Relaxed surfaces of Au17Li15 (Fm-3m)

Miller indices refer to the conventional cell with roughly a = 12.4 Å. A slab's termination, or an adsorbate's site, needn't be the most stable one. Unless it was free, the lattice is the bulk crystal's, which may come from another functional.

A (110) slab (34 Au and 30 Li atoms), relaxed in r2SCAN with the first 32 atoms held:
64
Lattice="8.8024 0 0 0 12.4484 0 0 0 20.9084" pbc="T T F"
Li 2.284 3.157 5.754
Li 6.518 3.157 5.754
Li 2.2 6.224 5.786
Li 6.602 6.224 5.786
Li 2.284 9.291 5.754
Li 6.518 9.291 5.754
Li 2.029 0 5.882
Li 6.773 0 5.882
Au 0 1.852 5.981
Au 0 10.596 5.981
Au 4.401 1.472 6.065
Au 0 4.726 6.062
Au 4.401 4.715 6.08
Au 0 7.723 6.062
Au 4.401 7.733 6.08
Au 4.401 10.977 6.065
Au 0 0 8.147
Li 4.401 0 8.147
Au 2.287 1.617 8.147
Au 6.515 1.617 8.147
Li 0 3.065 8.147
Li 4.401 3.112 8.147
Au 2.187 4.678 8.147
Au 6.615 4.678 8.147
Li 0 6.224 8.147
Li 4.401 6.224 8.147
Au 2.187 7.771 8.147
Au 6.615 7.771 8.147
Li 4.401 9.336 8.147
Li 0 9.384 8.147
Au 2.287 10.831 8.147
Au 6.515 10.831 8.147
Li 2.166 0 10.255
Li 6.637 0 10.255
Li 2.187 3.125 10.317
Li 6.615 3.125 10.317
Au 4.401 4.602 10.271
Au 4.401 7.846 10.271
Li 2.187 9.323 10.317
Li 6.615 9.323 10.317
Au 4.401 1.561 10.395
Au 0 4.683 10.411
Li 2.226 6.224 10.358
Li 6.576 6.224 10.358
Au 0 7.765 10.411
Au 4.401 10.887 10.395
Au 0 1.601 10.484
Au 0 10.847 10.484
Au 2.231 1.537 12.375
Au 6.571 1.537 12.375
Au 2.147 4.612 12.429
Au 6.655 4.612 12.429
Au 2.147 7.836 12.429
Au 6.655 7.836 12.429
Au 2.231 10.912 12.375
Au 6.571 10.912 12.375
Au 4.401 6.224 12.629
Li 0 0 12.749
Li 4.401 0 12.724
Li 0 3.084 12.73
Li 0 9.364 12.73
Li 4.401 3.219 12.79
Li 0 6.224 12.756
Li 4.401 9.23 12.79

A (110) slab with H added as an adsorbate (34 Au, 1 H and 30 Li atoms), relaxed in r2SCAN with the first 32 atoms held:
65
Lattice="8.8024 0 0 0 12.4484 0 0 0 20.9084" pbc="T T F"
Li 2.284 3.157 5.754
Li 6.518 3.157 5.754
Li 2.2 6.224 5.786
Li 6.602 6.224 5.786
Li 2.284 9.291 5.754
Li 6.518 9.291 5.754
Li 2.029 0 5.882
Li 6.773 0 5.882
Au 0 1.852 5.981
Au 0 10.596 5.981
Au 4.401 1.472 6.065
Au 0 4.726 6.062
Au 4.401 4.715 6.08
Au 0 7.723 6.062
Au 4.401 7.733 6.08
Au 4.401 10.977 6.065
Au 0 0 8.147
Li 4.401 0 8.147
Au 2.287 1.617 8.147
Au 6.515 1.617 8.147
Li 0 3.065 8.147
Li 4.401 3.112 8.147
Au 2.187 4.678 8.147
Au 6.615 4.678 8.147
Li 0 6.224 8.147
Li 4.401 6.224 8.147
Au 2.187 7.771 8.147
Au 6.615 7.771 8.147
Li 4.401 9.336 8.147
Li 0 9.384 8.147
Au 2.287 10.831 8.147
Au 6.515 10.831 8.147
Li 6.638 0.003 10.249
Au 4.397 7.845 10.249
Li 2.148 12.418 10.209
Li 6.607 3.101 10.293
Au 4.389 4.607 10.267
Li 2.201 6.246 10.29
Li 2.182 9.307 10.318
Li 6.603 9.346 10.277
Au 4.379 1.551 10.393
Au 8.784 4.695 10.412
Au 8.772 7.77 10.393
Au 4.402 10.888 10.376
Au 0.013 1.601 10.479
Li 2.181 3.147 10.457
Li 6.555 6.223 10.462
Au 8.795 10.837 10.471
Au 2.212 1.272 12.429
Au 6.57 1.519 12.38
Au 2.154 7.794 12.441
Au 2.23 10.865 12.385
Au 6.573 10.924 12.373
Au 6.628 4.421 12.461
Au 2.131 4.966 12.533
Au 6.646 8.047 12.451
Au 4.567 6.268 12.611
Li 0.105 3.099 12.709
H 2.161 3.142 12.745
Li 4.271 3.205 12.749
Li 0.058 9.374 12.748
Li 4.456 12.404 12.732
Li 8.611 6.271 12.761
Li 4.347 9.248 12.827
Li 8.742 12.408 12.762

A (110) slab with H added as an adsorbate (34 Au, 1 H and 30 Li atoms), relaxed in r2SCAN with the first 32 atoms held:
65
Lattice="8.8024 0 0 0 12.4484 0 0 0 20.9084" pbc="T T F"
Li 2.284 3.157 5.754
Li 6.518 3.157 5.754
Li 2.2 6.224 5.786
Li 6.602 6.224 5.786
Li 2.284 9.291 5.754
Li 6.518 9.291 5.754
Li 2.029 0 5.882
Li 6.773 0 5.882
Au 0 1.852 5.981
Au 0 10.596 5.981
Au 4.401 1.472 6.065
Au 0 4.726 6.062
Au 4.401 4.715 6.08
Au 0 7.723 6.062
Au 4.401 7.733 6.08
Au 4.401 10.977 6.065
Au 0 0 8.147
Li 4.401 0 8.147
Au 2.287 1.617 8.147
Au 6.515 1.617 8.147
Li 0 3.065 8.147
Li 4.401 3.112 8.147
Au 2.187 4.678 8.147
Au 6.615 4.678 8.147
Li 0 6.224 8.147
Li 4.401 6.224 8.147
Au 2.187 7.771 8.147
Au 6.615 7.771 8.147
Li 4.401 9.336 8.147
Li 0 9.384 8.147
Au 2.287 10.831 8.147
Au 6.515 10.831 8.147
Li 6.645 0 10.232
Li 2.203 3.156 10.27
Au 4.43 4.624 10.257
Li 2.235 6.224 10.347
Li 6.612 6.224 10.295
Au 4.43 7.824 10.257
Li 2.203 9.292 10.27
Li 2.181 0 10.379
Au 4.392 1.575 10.388
Li 6.621 3.129 10.353
Au 0.008 4.675 10.384
Au 0.008 7.774 10.384
Li 6.621 9.319 10.353
Au 4.392 10.873 10.388
Au 0.014 1.6 10.486
Au 0.014 10.849 10.486
Au 6.554 1.484 12.369
Au 2.151 4.622 12.441
Au 6.672 4.734 12.414
Au 6.672 7.714 12.414
Au 2.151 7.826 12.441
Au 6.554 10.965 12.369
Au 2.225 1.831 12.459
Au 2.225 10.618 12.459
Li 0.074 0 12.726
H 2.223 0 12.748
Li 4.294 0 12.686
Li 8.702 3.13 12.716
Au 4.362 6.224 12.665
Li 8.702 9.318 12.716
Li 4.495 3.274 12.804
Li 0.046 6.224 12.776
Li 4.495 9.174 12.804

A (110) slab with H added as an adsorbate (34 Au, 1 H and 30 Li atoms), relaxed in r2SCAN with the first 32 atoms held:
65
Lattice="8.8024 0 0 0 12.4484 0 0 0 20.9084" pbc="T T F"
Li 4.401 3.218 5.635
Li 4.401 9.23 5.635
Li 0 0 5.693
Li 4.401 0 5.698
Li 0 3.093 5.711
Li 0 6.224 5.704
Li 0 9.356 5.711
Au 4.401 6.224 5.787
Au 2.227 1.543 6.013
Au 6.576 1.543 6.013
Au 2.144 4.613 5.971
Au 6.658 4.613 5.971
Au 2.144 7.835 5.971
Au 6.658 7.835 5.971
Au 2.227 10.905 6.013
Au 6.576 10.905 6.013
Au 4.401 1.546 8.047
Au 0 1.617 7.974
Li 2.234 6.224 8.027
Li 6.568 6.224 8.027
Au 0 10.831 7.974
Au 4.401 10.902 8.047
Li 2.167 0 8.094
Li 6.635 0 8.094
Li 2.201 3.112 8.061
Li 6.602 3.112 8.061
Au 4.401 4.607 8.147
Au 0 4.678 8.074
Au 0 7.771 8.074
Au 4.401 7.842 8.147
Li 2.201 9.336 8.061
Li 6.602 9.336 8.061
Li 0 9.303 10.15
Li 0 3.146 10.164
Li 0 6.228 10.206
Li 4.401 6.255 10.206
Li 4.401 9.324 10.25
Li 4.401 12.422 10.177
Au 0 0.012 10.339
Au 2.266 1.665 10.309
Au 6.537 1.665 10.309
Au 2.2 4.701 10.287
Au 6.602 4.701 10.287
Au 2.186 7.767 10.269
Au 6.617 7.767 10.269
Au 2.246 10.778 10.295
Au 6.556 10.778 10.295
Li 4.401 3.139 10.364
Au 0 4.781 12.347
Au 0 7.696 12.333
Au 4.401 7.787 12.344
Au 0 10.499 12.349
Au 4.401 10.898 12.327
Au 4.401 1.253 12.388
Au 0 1.975 12.372
Au 4.401 4.959 12.406
Li 1.955 12.43 12.504
Li 6.848 12.43 12.504
H 4.401 3.117 12.66
Li 2.343 3.185 12.65
Li 6.46 3.185 12.65
Li 2.161 6.279 12.67
Li 6.641 6.279 12.67
Li 2.274 9.283 12.718
Li 6.528 9.283 12.718

A (110) slab with H added as an adsorbate (34 Au, 1 H and 30 Li atoms), relaxed in r2SCAN with the first 32 atoms held:
65
Lattice="8.8024 0 0 0 12.4484 0 0 0 20.9084" pbc="T T F"
Li 2.284 3.157 5.754
Li 6.518 3.157 5.754
Li 2.2 6.224 5.786
Li 6.602 6.224 5.786
Li 2.284 9.291 5.754
Li 6.518 9.291 5.754
Li 2.029 0 5.882
Li 6.773 0 5.882
Au 0 1.852 5.981
Au 0 10.596 5.981
Au 4.401 1.472 6.065
Au 0 4.726 6.062
Au 4.401 4.715 6.08
Au 0 7.723 6.062
Au 4.401 7.733 6.08
Au 4.401 10.977 6.065
Au 0 0 8.147
Li 4.401 0 8.147
Au 2.287 1.617 8.147
Au 6.515 1.617 8.147
Li 0 3.065 8.147
Li 4.401 3.112 8.147
Au 2.187 4.678 8.147
Au 6.615 4.678 8.147
Li 0 6.224 8.147
Li 4.401 6.224 8.147
Au 2.187 7.771 8.147
Au 6.615 7.771 8.147
Li 4.401 9.336 8.147
Li 0 9.384 8.147
Au 2.287 10.831 8.147
Au 6.515 10.831 8.147
Li 1.967 0.033 10.232
Li 6.388 3.086 10.29
Li 1.969 3.159 10.305
Au 4.202 4.595 10.278
Li 2.018 6.194 10.293
Au 4.192 7.875 10.304
Li 1.965 9.29 10.337
Li 6.422 9.364 10.279
Li 6.408 12.446 10.25
Au 4.166 1.545 10.432
Au 8.553 4.674 10.42
Li 6.342 6.234 10.419
Au 8.548 7.742 10.413
Au 4.174 10.887 10.379
Au 8.543 1.602 10.482
Au 8.695 10.917 10.547
Au 1.953 1.63 12.345
Au 6.282 1.489 12.395
Au 6.348 4.462 12.427
Au 1.865 4.673 12.446
Au 1.837 7.629 12.394
Au 6.312 8.014 12.428
Au 1.875 10.932 12.436
Au 6.308 10.942 12.374
Au 4.208 6.21 12.633
Li 8.542 3.086 12.739
Li 8.561 9.321 12.711
Li 8.513 0.047 12.778
Li 4.08 3.211 12.833
Li 8.371 6.215 12.768
Li 4.072 12.407 12.801
Li 3.99 9.265 12.89
H 2.987 10.878 13.683

A (110) slab (34 Au and 30 Li atoms), relaxed in r2SCAN with the first 32 atoms held:
64
Lattice="8.8024 0 0 0 12.4484 0 0 0 20.9084" pbc="T T F"
Li 2.284 3.157 5.754
Li 6.518 3.157 5.754
Li 2.2 6.224 5.786
Li 6.602 6.224 5.786
Li 2.284 9.291 5.754
Li 6.518 9.291 5.754
Li 2.029 0 5.882
Li 6.773 0 5.882
Au 0 1.852 5.981
Au 0 10.596 5.981
Au 4.401 1.472 6.065
Au 0 4.726 6.062
Au 4.401 4.715 6.08
Au 0 7.723 6.062
Au 4.401 7.733 6.08
Au 4.401 10.977 6.065
Au 0 0 8.147
Li 4.401 0 8.147
Au 2.287 1.617 8.147
Au 6.515 1.617 8.147
Li 0 3.065 8.147
Li 4.401 3.112 8.147
Au 2.187 4.678 8.147
Au 6.615 4.678 8.147
Li 0 6.224 8.147
Li 4.401 6.224 8.147
Au 2.187 7.771 8.147
Au 6.615 7.771 8.147
Li 4.401 9.336 8.147
Li 0 9.384 8.147
Au 2.287 10.831 8.147
Au 6.515 10.831 8.147
Li 6.856 0 10.231
Li 6.821 3.095 10.284
Au 4.591 4.611 10.285
Li 2.4 6.227 10.298
Au 4.591 7.838 10.284
Li 2.398 9.302 10.349
Li 6.821 9.354 10.285
Li 2.399 12.445 10.253
Au 4.619 1.566 10.416
Li 2.398 3.147 10.356
Au 0.197 4.679 10.416
Li 6.767 6.224 10.442
Au 0.197 7.772 10.416
Au 4.62 10.882 10.417
Au 0.257 1.588 10.486
Au 0.257 10.86 10.486
Au 2.489 1.503 12.38
Au 6.844 1.498 12.381
Au 6.89 4.429 12.444
Au 2.404 4.758 12.433
Au 2.407 7.71 12.435
Au 6.891 8.018 12.443
Au 2.49 10.926 12.382
Au 6.843 10.952 12.381
Au 4.791 6.226 12.644
Li 0.333 3.089 12.726
Li 0.326 9.361 12.73
Li 4.666 12.447 12.742
Li 4.575 3.21 12.795
Li 0.123 6.226 12.752
Li 4.584 9.24 12.802
Li 0.261 12.447 12.772

A (110) slab with S added as an adsorbate (34 Au, 30 Li and 1 S atoms), relaxed in r2SCAN with the first 32 atoms held:
65
Lattice="8.8024 0 0 0 12.4484 0 0 0 20.9084" pbc="T T F"
Li 4.401 3.218 5.635
Li 4.401 9.23 5.635
Li 0 0 5.693
Li 4.401 0 5.698
Li 0 3.093 5.711
Li 0 6.224 5.704
Li 0 9.356 5.711
Au 4.401 6.224 5.787
Au 2.227 1.543 6.013
Au 6.576 1.543 6.013
Au 2.144 4.613 5.971
Au 6.658 4.613 5.971
Au 2.144 7.835 5.971
Au 6.658 7.835 5.971
Au 2.227 10.905 6.013
Au 6.576 10.905 6.013
Au 4.401 1.546 8.047
Au 0 1.617 7.974
Li 2.234 6.224 8.027
Li 6.568 6.224 8.027
Au 0 10.831 7.974
Au 4.401 10.902 8.047
Li 2.167 0 8.094
Li 6.635 0 8.094
Li 2.201 3.112 8.061
Li 6.602 3.112 8.061
Au 4.401 4.607 8.147
Au 0 4.678 8.074
Au 0 7.771 8.074
Au 4.401 7.842 8.147
Li 2.201 9.336 8.061
Li 6.602 9.336 8.061
Li 0 3.163 10.147
Li 0 9.302 10.14
Li 0 6.224 10.195
Li 4.401 6.263 10.219
Li 4.401 9.333 10.176
Li 4.401 12.43 10.197
Au 0 0.027 10.327
Au 2.294 1.696 10.321
Au 6.509 1.696 10.321
Au 2.229 4.702 10.314
Au 6.574 4.702 10.314
Au 2.181 7.775 10.259
Au 6.621 7.775 10.259
Au 2.236 10.761 10.275
Au 6.567 10.761 10.275
Li 4.401 3.172 10.574
Au 0 1.976 12.321
Au 0 4.795 12.322
Au 0 7.714 12.313
Au 4.401 7.909 12.306
Au 0 10.51 12.326
Au 4.401 10.753 12.293
Au 4.401 0.995 12.541
Au 4.401 5.198 12.548
Li 1.949 12.401 12.476
Li 6.854 12.401 12.476
Li 2.144 6.332 12.66
Li 6.658 6.332 12.66
Li 2.255 3.221 12.809
Li 6.547 3.221 12.809
Li 2.236 9.286 12.797
Li 6.567 9.286 12.797
S 4.401 3.1 13.725

A (110) slab with S added as an adsorbate (34 Au, 30 Li and 1 S atoms), relaxed in r2SCAN with the first 32 atoms held:
65
Lattice="8.8024 0 0 0 12.4484 0 0 0 20.9084" pbc="T T F"
Li 2.284 3.157 5.754
Li 6.518 3.157 5.754
Li 2.2 6.224 5.786
Li 6.602 6.224 5.786
Li 2.284 9.291 5.754
Li 6.518 9.291 5.754
Li 2.029 0 5.882
Li 6.773 0 5.882
Au 0 1.852 5.981
Au 0 10.596 5.981
Au 4.401 1.472 6.065
Au 0 4.726 6.062
Au 4.401 4.715 6.08
Au 0 7.723 6.062
Au 4.401 7.733 6.08
Au 4.401 10.977 6.065
Au 0 0 8.147
Li 4.401 0 8.147
Au 2.287 1.617 8.147
Au 6.515 1.617 8.147
Li 0 3.065 8.147
Li 4.401 3.112 8.147
Au 2.187 4.678 8.147
Au 6.615 4.678 8.147
Li 0 6.224 8.147
Li 4.401 6.224 8.147
Au 2.187 7.771 8.147
Au 6.615 7.771 8.147
Li 4.401 9.336 8.147
Li 0 9.384 8.147
Au 2.287 10.831 8.147
Au 6.515 10.831 8.147
Li 6.604 0 10.238
Li 6.604 3.111 10.328
Li 2.177 3.157 10.268
Au 4.412 4.63 10.255
Li 2.207 6.224 10.253
Li 6.582 6.224 10.294
Au 4.412 7.818 10.255
Li 2.177 9.291 10.268
Li 6.604 9.338 10.328
Au 4.343 1.568 10.444
Au 8.78 4.676 10.37
Au 8.78 7.772 10.37
Au 4.343 10.88 10.444
Li 2.177 0 10.463
Au 0.012 1.558 10.533
Au 0.012 10.89 10.533
Au 6.534 1.506 12.36
Au 6.669 4.695 12.392
Au 2.119 4.762 12.382
Au 2.119 7.687 12.382
Au 6.669 7.754 12.392
Au 6.534 10.943 12.36
Au 2.214 2.036 12.569
Au 2.214 10.412 12.569
Li 8.699 3.152 12.73
Au 4.416 6.224 12.686
Li 8.699 9.297 12.73
Li 4.468 3.337 12.838
Li 8.771 6.224 12.841
Li 4.468 9.112 12.838
Li 0.009 0 12.892
Li 4.317 0 12.852
S 2.176 0 13.845

A (110) slab with S added as an adsorbate (34 Au, 30 Li and 1 S atoms), relaxed in r2SCAN with the first 32 atoms held:
65
Lattice="8.8024 0 0 0 12.4484 0 0 0 20.9084" pbc="T T F"
Li 4.401 3.218 5.635
Li 4.401 9.23 5.635
Li 0 0 5.693
Li 4.401 0 5.698
Li 0 3.093 5.711
Li 0 6.224 5.704
Li 0 9.356 5.711
Au 4.401 6.224 5.787
Au 2.227 1.543 6.013
Au 6.576 1.543 6.013
Au 2.144 4.613 5.971
Au 6.658 4.613 5.971
Au 2.144 7.835 5.971
Au 6.658 7.835 5.971
Au 2.227 10.905 6.013
Au 6.576 10.905 6.013
Au 4.401 1.546 8.047
Au 0 1.617 7.974
Li 2.234 6.224 8.027
Li 6.568 6.224 8.027
Au 0 10.831 7.974
Au 4.401 10.902 8.047
Li 2.167 0 8.094
Li 6.635 0 8.094
Li 2.201 3.112 8.061
Li 6.602 3.112 8.061
Au 4.401 4.607 8.147
Au 0 4.678 8.074
Au 0 7.771 8.074
Au 4.401 7.842 8.147
Li 2.201 9.336 8.061
Li 6.602 9.336 8.061
Li 4.401 0 10.179
Li 0 3.105 10.201
Li 0 6.224 10.163
Li 4.401 6.224 10.2
Li 0 9.344 10.201
Au 0 0 10.296
Li 4.401 3.122 10.282
Au 2.199 4.697 10.257
Au 6.604 4.697 10.257
Au 2.199 7.751 10.257
Au 6.604 7.751 10.257
Li 4.401 9.327 10.282
Au 2.227 1.655 10.359
Au 6.575 1.655 10.359
Au 2.227 10.793 10.359
Au 6.575 10.793 10.359
Au 4.401 1.461 12.294
Au 0 4.786 12.282
Au 4.401 4.768 12.312
Au 0 7.663 12.282
Au 4.401 7.68 12.312
Au 4.401 10.987 12.294
Au 0 2.047 12.568
Au 0 10.402 12.568
Li 2.081 0 12.715
Li 6.722 0 12.715
Li 2.317 3.206 12.674
Li 6.485 3.206 12.674
Li 2.189 6.224 12.699
Li 6.613 6.224 12.699
Li 2.317 9.242 12.674
Li 6.485 9.242 12.674
S 0 0 13.871

A (110) slab (34 Au and 30 Li atoms), relaxed in r2SCAN with the first 32 atoms held:
64
Lattice="8.8024 0 0 0 12.4484 0 0 0 20.9084" pbc="T T F"
Li 4.401 3.218 5.635
Li 4.401 9.23 5.635
Li 0 0 5.693
Li 4.401 0 5.698
Li 0 3.093 5.711
Li 0 6.224 5.704
Li 0 9.356 5.711
Au 4.401 6.224 5.787
Au 2.227 1.543 6.013
Au 6.576 1.543 6.013
Au 2.144 4.613 5.971
Au 6.658 4.613 5.971
Au 2.144 7.835 5.971
Au 6.658 7.835 5.971
Au 2.227 10.905 6.013
Au 6.576 10.905 6.013
Au 4.401 1.546 8.047
Au 0 1.617 7.974
Li 2.234 6.224 8.027
Li 6.568 6.224 8.027
Au 0 10.831 7.974
Au 4.401 10.902 8.047
Li 2.167 0 8.094
Li 6.635 0 8.094
Li 2.201 3.112 8.061
Li 6.602 3.112 8.061
Au 4.401 4.607 8.147
Au 0 4.678 8.074
Au 0 7.771 8.074
Au 4.401 7.842 8.147
Li 2.201 9.336 8.061
Li 6.602 9.336 8.061
Li 4.401 0.002 10.184
Li 0 3.153 10.16
Li 0 6.224 10.207
Li 4.401 6.22 10.214
Li 0 9.295 10.162
Au 2.253 1.672 10.305
Au 6.55 1.672 10.305
Li 4.401 3.126 10.287
Au 2.195 4.692 10.277
Au 6.608 4.692 10.277
Au 2.196 7.755 10.278
Au 6.607 7.755 10.278
Li 4.401 9.319 10.297
Au 2.255 10.774 10.309
Au 6.547 10.774 10.309
Au 0 12.445 10.35
Au 4.401 1.448 12.319
Au 4.401 4.738 12.33
Au 4.401 7.689 12.33
Au 4.401 11.022 12.321
Au 0 1.968 12.36
Au 0 4.779 12.353
Au 0 7.669 12.353
Au 0 10.478 12.365
Li 1.981 0.001 12.505
Li 6.821 0.001 12.505
Li 2.31 3.174 12.682
Li 6.492 3.174 12.682
Li 2.204 6.221 12.665
Li 6.598 6.221 12.665
Li 2.32 9.274 12.679
Li 6.482 9.274 12.679
